Relaxed point defects in Mg2ZrO4 (C2/m)

Each is one defect in a periodic cell, named by the atoms that it adds and removes. Nearby atoms may have rearranged, and its site needn't be the most stable one. Unless it was free, the lattice is the bulk crystal's, which may come from another functional.

One interstitial Na atom (Mg36NaO72Zr18, charge +1), loosely relaxed in r2SCAN:
127
Lattice="-10.951 6.667 -0.0061 -5.4755 -11.6673 -0.003 -8.3456 -1.6668 9.8884" pbc="T T T"
Zr -10.975 -6.665 0.004
Zr -10.98 -0.008 0.004
Na -13.688 -3.331 0.285
O -6.336 -10.004 1.023
O -11.817 -8.318 1.021
O -6.319 -6.69 1.038
O -11.842 -4.931 0.989
O -6.324 -3.339 1.015
O -11.843 -1.733 0.989
O -6.332 0.002 1.015
O -11.812 1.66 1.02
O -11.793 5.023 1.031
O -15.02 -4.959 1.53
O -15.021 -1.71 1.531
O -9.623 -9.991 1.587
O -9.636 -6.644 1.594
O -4.138 -5.009 1.582
O -9.588 -3.335 1.606
O -4.138 -1.665 1.584
O -9.647 -0.019 1.596
O -9.626 3.335 1.586
Mg -7.76 -9.995 2.377
Mg -13.24 -8.335 2.368
Mg -7.756 -6.663 2.376
Mg -7.72 -3.341 2.387
Mg -7.761 -0.005 2.353
Mg -13.232 1.67 2.374
Mg -13.229 5.006 2.372
Mg -15.567 -6.647 2.531
Mg -13.166 -5.037 2.459
Mg -4.612 -3.337 2.547
Mg -13.167 -1.63 2.46
Mg -15.566 -0.021 2.529
Mg -4.619 0.003 2.55
Mg -10.099 -8.324 2.554
Mg -10.083 -4.994 2.586
Mg -15.569 -3.334 2.574
Mg -10.087 -1.675 2.582
Mg -10.105 1.665 2.557
O -8.234 -11.663 3.337
O -8.237 -8.327 3.335
O -8.225 -5.001 3.347
O -13.698 -3.334 3.329
O -8.225 -1.668 3.333
O -8.236 1.659 3.324
O -13.704 3.338 3.331
O -13.728 -6.682 3.354
O -13.728 0.014 3.353
O -11.528 -8.33 3.892
O -16.994 -6.656 3.888
O -11.535 -5.008 3.893
O -16.997 -3.33 3.894
O -6.041 -3.338 3.886
O -11.537 -1.657 3.893
O -16.988 -0.007 3.891
O -6.044 -0.001 3.889
O -11.529 1.666 3.9
Zr -12.37 -10 4.904
Zr -17.858 -4.995 4.931
Zr -6.885 -5.011 4.938
Zr -17.858 -1.662 4.929
Zr -6.888 -1.681 4.915
Zr -12.373 3.345 4.927
Zr -12.384 -6.682 4.952
Zr -12.387 -3.332 4.954
Zr -12.393 0.023 4.951
O -13.23 -8.346 5.967
O -18.706 -6.662 5.97
O -7.761 -6.666 5.972
O -13.234 -4.997 5.973
O -18.71 -3.333 5.973
O -7.749 -3.332 5.963
O -13.234 -1.671 5.975
O -7.741 -0.004 5.972
O -13.237 1.679 5.977
O -11.032 -9.996 6.501
O -16.514 -8.343 6.518
O -11.054 -6.672 6.54
O -16.519 -4.999 6.525
O -11.044 -3.332 6.533
O -16.52 -1.653 6.521
O -11.06 0.003 6.537
O -16.528 1.669 6.54
O -16.505 4.994 6.503
Mg -14.657 -8.338 7.303
Mg -20.14 -6.657 7.313
Mg -9.188 -6.677 7.316
Mg -14.66 -5 7.315
Mg -20.143 -3.343 7.311
Mg -9.176 -3.341 7.301
Mg -14.662 -1.657 7.314
Mg -9.192 0.002 7.28
Mg -14.667 1.681 7.319
Mg -11.572 -11.667 7.378
Mg -11.536 -8.348 7.494
Mg -16.988 -6.677 7.469
Mg -11.521 -5.002 7.505
Mg -16.988 -3.321 7.469
Mg -11.533 -1.665 7.5
Mg -17.007 0 7.505
Mg -11.544 1.675 7.501
Mg -17.013 3.341 7.488
O -15.139 -10.015 8.268
O -15.135 -6.674 8.276
O -20.653 -4.999 8.325
O -9.659 -5.001 8.281
O -15.134 -3.329 8.273
O -20.624 -1.681 8.28
O -9.653 -1.658 8.262
O -15.14 0.009 8.282
O -15.152 3.352 8.287
O -12.961 -8.349 8.842
O -18.399 -6.67 8.83
O -12.947 -5.003 8.845
O -18.398 -3.327 8.834
O -18.439 3.339 8.84
O -12.901 -11.667 8.855
O -12.95 -1.658 8.85
O -18.44 -0.017 8.852
O -12.964 1.691 8.855
Zr -19.118 -5.003 9.838
Zr -13.865 -9.984 9.879
Zr -13.796 -6.656 9.866
Zr -13.816 -3.328 9.878
Zr -8.387 -1.68 9.88
Zr -13.814 0.005 9.878
Zr -19.275 1.657 9.866
